Relaxed structures: Fm-3m NaI(100) on C2/m Al2O3(100)

4 cells of NaI(100) on 5 of Al2O3(100), with [001] along [011]; the film is strained by +1.7% and −1.7% in the plane and +0.3% along its normal. The learned potential PET-MAD placed the film on the substrate, for up to three pairs of terminations. DFT then relaxed up to 6 Å on each side of the interface, with the rest of the substrate held and the rest of the film rigid, and the same atoms of each slab alone.

The interface (80 Al, 24 I, 24 Na and 120 O atoms), relaxed in r2SCAN+rVV10:
248
Lattice="2.9028 5.6097 0 -11.6114 5.6097 0 0 0 53.76" pbc="T T F"
O -1.451 1.139 6.784
O -7.258 4.311 6.809
O -4.355 4.311 6.809
O -1.452 4.311 6.809
O 1.451 4.311 6.809
O -10.16 6.749 6.784
O -7.257 6.749 6.784
O -4.354 6.749 6.784
O -1.451 6.749 6.784
O -7.258 9.92 6.809
Al -8.708 5.534 7.043
Al -5.805 5.534 7.043
Al -2.902 5.534 7.043
Al 0 5.534 7.043
Al -8.708 11.144 7.043
Al -4.354 2.719 7.622
Al -1.451 2.719 7.622
Al -10.159 8.329 7.622
Al -7.256 8.329 7.622
Al -4.354 8.329 7.622
O -2.902 2.703 8.638
O 0.001 2.703 8.638
O -8.708 8.312 8.638
O -5.805 8.312 8.638
O -2.902 8.312 8.638
O -8.708 5.559 8.861
O -5.805 5.559 8.861
O -2.902 5.559 8.861
O 0.001 5.559 8.861
O -8.708 11.168 8.861
Al -10.159 5.522 9.828
Al -7.256 5.522 9.828
Al -4.354 5.522 9.828
Al -1.451 5.522 9.828
Al 1.452 5.522 9.828
Al -2.902 2.798 10.519
Al 0.001 2.798 10.519
Al -8.708 8.408 10.519
Al -5.805 8.408 10.519
Al -2.902 8.408 10.519
O -7.256 3.965 10.612
O -4.354 3.965 10.612
O -1.451 3.965 10.612
O 1.452 3.965 10.612
O -7.256 9.575 10.612
O -1.451 1.454 10.717
O -10.159 7.064 10.717
O -7.256 7.064 10.717
O -4.353 7.064 10.717
O -1.451 7.064 10.717
O -2.903 2.636 12.465
O 0 2.636 12.465
O -8.709 8.245 12.465
O -5.806 8.245 12.465
O -2.903 8.245 12.465
O 0 0.106 12.593
Al -1.451 1.284 12.635
O -8.709 5.715 12.593
O -5.806 5.715 12.593
O -2.903 5.715 12.593
O 0 5.715 12.593
Al -10.16 6.894 12.635
Al -7.257 6.894 12.635
Al -4.354 6.894 12.635
Al -1.451 6.894 12.635
Al -5.806 4.162 13.403
Al -2.903 4.162 13.403
Al 0 4.162 13.403
Al -8.709 9.772 13.403
Al -5.806 9.772 13.403
O -7.257 4.113 14.385
O -4.354 4.113 14.385
O -1.451 4.113 14.385
O 1.451 4.113 14.385
O -7.257 9.722 14.385
O -1.451 1.406 14.494
O -10.16 7.016 14.494
O -7.257 7.016 14.494
O -4.354 7.016 14.494
O -1.451 7.016 14.494
Al 0 1.357 15.476
Al -8.709 6.966 15.476
Al -5.806 6.966 15.476
Al -2.903 6.966 15.476
Al 0 6.966 15.476
Al -7.257 4.235 16.244
Al -4.354 4.235 16.244
Al -1.451 4.235 16.244
Al 1.451 4.235 16.244
Al -7.257 9.845 16.244
O -8.709 5.413 16.286
O -5.806 5.413 16.286
O -2.903 5.413 16.286
O 0 5.413 16.286
O -8.709 11.023 16.286
O -5.806 2.883 16.414
O -2.903 2.883 16.414
O 0 2.883 16.414
O -8.709 8.493 16.414
O -5.806 8.493 16.414
O -7.257 4.061 18.167
O -4.354 4.061 18.167
O -1.451 4.061 18.167
O 1.451 4.061 18.167
O -7.257 9.671 18.167
O -1.451 1.531 18.295
Al -2.903 2.709 18.337
Al 0 2.709 18.337
O -10.16 7.141 18.295
O -7.257 7.141 18.295
O -4.354 7.141 18.295
O -1.451 7.141 18.295
Al -8.709 8.319 18.337
Al -5.806 8.319 18.337
Al -2.903 8.319 18.337
Al -10.16 5.587 19.105
Al -7.257 5.587 19.105
Al -4.354 5.587 19.105
Al -1.451 5.587 19.105
Al 1.451 5.587 19.105
O -8.709 5.538 20.087
O -5.806 5.538 20.087
O -2.903 5.538 20.087
O 0 5.538 20.087
O -8.709 11.148 20.087
O -5.806 2.831 20.196
O -2.903 2.831 20.196
O 0 2.831 20.196
O -8.709 8.441 20.196
O -5.806 8.441 20.196
Al -4.354 2.782 21.177
Al -1.451 2.782 21.177
Al -10.16 8.391 21.177
Al -7.257 8.391 21.177
Al -4.354 8.392 21.177
Al 0 0.05 21.945
Al -8.709 5.66 21.945
Al -5.806 5.66 21.945
Al -2.903 5.66 21.945
Al 0 5.66 21.945
O -1.451 1.228 21.987
O -10.16 6.838 21.987
O -7.257 6.838 21.987
O -4.354 6.838 21.987
O -1.451 6.838 21.987
O -7.257 4.308 22.116
O -4.354 4.308 22.116
O -1.451 4.308 22.116
O 1.451 4.308 22.116
O -7.257 9.918 22.116
O -8.708 5.488 23.871
O -5.804 5.487 23.87
O -2.906 5.483 23.872
O 0.003 5.484 23.873
O -8.712 11.095 23.872
O -5.807 2.976 23.986
O -2.901 2.974 23.989
O -0.004 2.97 23.982
O -8.709 8.583 23.986
O -5.802 8.586 23.987
Al -7.253 4.146 24.06
Al -4.354 4.141 24.065
Al -1.453 4.142 24.063
Al 1.447 4.139 24.056
Al -7.256 9.752 24.052
Al -2.89 1.415 24.767
Al -0.003 1.415 24.768
Al -8.71 7.026 24.77
Al -5.806 7.027 24.764
Al -2.911 7.026 24.762
O -10.165 7.002 25.737
O -7.254 6.978 25.733
O -4.36 6.989 25.741
O -1.451 6.987 25.709
O -1.444 1.383 25.753
O -7.241 4.247 25.946
O 1.437 4.231 25.94
O -7.254 9.854 25.921
O -4.355 4.248 25.953
O -1.454 4.22 25.951
Al -8.707 4.22 26.929
Al -8.708 9.835 26.922
Al -5.8 4.235 26.971
Al -2.904 4.216 26.967
Al -0.006 4.204 26.96
Al -1.453 7.01 27.511
Al -1.46 1.381 27.587
Al -10.148 7.011 27.558
Al -7.268 7.025 27.553
Al -4.345 7.038 27.565
O -5.82 8.245 27.74
O -8.707 8.252 27.73
O 0.019 0.181 27.773
O -2.908 2.617 27.767
O -8.708 5.788 27.774
O -2.902 5.81 27.774
O -0.021 5.783 27.777
O -2.885 8.248 27.758
O 0.003 2.642 27.855
O -5.806 5.794 27.877
Na -0.004 3.109 30.77
Na -5.831 5.641 30.827
I -2.909 4.399 31.027
I 1.445 5.915 30.964
I -8.729 7.184 30.984
I -4.416 8.491 30.985
Na -7.287 9.999 31.046
Na -1.482 7.227 31.253
I 0.004 3.029 34.136
I -5.853 5.766 34.148
Na -2.92 4.399 34.185
Na 1.449 5.838 34.176
Na -8.735 7.199 34.185
Na -4.407 8.574 34.179
I -7.289 10.006 34.196
I -1.476 7.206 34.288
Na -0.026 2.997 37.393
I -2.929 4.399 37.393
Na -5.831 5.802 37.393
I 1.426 5.802 37.393
I -8.734 7.204 37.393
Na -1.477 7.204 37.393
I -4.38 8.607 37.393
Na -7.283 10.009 37.393
I -0.026 2.997 40.593
Na -2.929 4.399 40.593
I -5.831 5.802 40.593
Na 1.426 5.802 40.593
Na -8.734 7.204 40.593
I -1.477 7.204 40.593
Na -4.38 8.607 40.593
I -7.283 10.009 40.593
Na -0.01 2.998 43.817
I -2.924 4.398 43.751
Na -5.816 5.803 43.817
I 1.431 5.8 43.751
I -8.729 7.202 43.751
Na -1.462 7.205 43.817
I -4.375 8.605 43.751
Na -7.267 10.01 43.817
Na -2.917 4.398 46.852
Na 1.437 5.801 46.852
Na -8.723 7.203 46.852
Na -4.369 8.605 46.852
I -0.016 2.994 47.03
I -5.822 5.799 47.03
I -1.468 7.201 47.03
I -7.273 10.006 47.03

The strained slab of Fm-3m NaI(100) alone (24 I and 24 Na atoms), relaxed in r2SCAN+rVV10:
48
Lattice="2.9028 5.6097 0 -11.6114 5.6097 0 0 0 30.24" pbc="T T F"
I -2.927 4.408 7.09
I 1.423 5.811 7.088
I -8.736 7.213 7.092
I -4.383 8.615 7.086
Na -0.024 3.008 7.264
Na -5.838 5.81 7.26
Na -1.487 7.211 7.262
Na -7.287 10.023 7.264
Na -2.933 4.408 10.284
Na 1.423 5.819 10.286
Na -8.735 7.208 10.287
Na -4.388 8.611 10.281
I -0.027 3.007 10.36
I -5.835 5.809 10.356
I -1.481 7.212 10.359
I -7.287 10.018 10.358
Na -0.032 3.007 13.517
I -2.935 4.41 13.517
Na -5.838 5.812 13.517
I 1.419 5.812 13.517
I -8.741 7.215 13.517
Na -1.484 7.215 13.517
I -4.387 8.617 13.517
Na -7.29 10.02 13.517
I -0.032 3.007 16.716
Na -2.935 4.41 16.716
I -5.838 5.812 16.716
Na 1.419 5.812 16.716
Na -8.741 7.215 16.716
I -1.484 7.215 16.716
Na -4.387 8.617 16.716
I -7.29 10.02 16.716
Na -0.017 3.009 19.94
I -2.931 4.408 19.875
Na -5.823 5.813 19.94
I 1.424 5.81 19.875
I -8.736 7.213 19.875
Na -1.468 7.216 19.94
I -4.382 8.615 19.875
Na -7.274 10.021 19.94
Na -2.924 4.409 22.975
Na 1.43 5.811 22.975
Na -8.73 7.213 22.975
Na -4.376 8.616 22.975
I -0.023 3.004 23.154
I -5.829 5.809 23.154
I -1.475 7.212 23.154
I -7.28 10.016 23.154
